Relaxed point defects in AuThCu4 (F-43m)

Each is one defect in a periodic cell, named by the atoms that it adds and removes. Nearby atoms may have rearranged, and its site needn't be the most stable one. Unless it was free, the lattice is the bulk crystal's, which may come from another functional.

One interstitial He atom (Au4Cu16HeTh4), relaxed in r2SCAN with the lattice free:
25
Lattice="-7.2279 -0.1355 0.0004 7.2283 0.1351 -7.3695 7.0924 -7.0924 -0.0008" pbc="T T T"
Au 7.072 -7.072 -6.879
Cu 11.661 -6.086 -6.455
Cu 6.221 -4.433 -6.454
Cu 8.055 -2.48 -6.454
Cu 2.616 -0.827 -6.454
Th 8.983 -5.159 -5.572
Th 5.295 -1.755 -5.572
Cu 4.445 -4.445 -4.606
Cu 2.608 -2.608 -4.609
Cu 6.167 -6.167 -4.519
Cu 0.886 -0.886 -4.519
Au 3.459 -7.139 -3.658
Au -0.089 -3.595 -3.658
Cu 8.243 -5.905 -3
Cu -1.187 -1.151 -3
Cu 2.664 -4.382 -2.722
Cu 4.382 -2.664 -2.722
He 7.059 -7.059 -1.811
Th 5.331 -5.331 -1.816
Th 1.716 -1.716 -1.817
Cu 2.582 -6.224 -0.949
Cu 0.827 -4.465 -0.949
Cu -1.004 -2.717 -0.949
Cu -2.763 -0.963 -0.949
Au 3.524 -3.524 -0.049
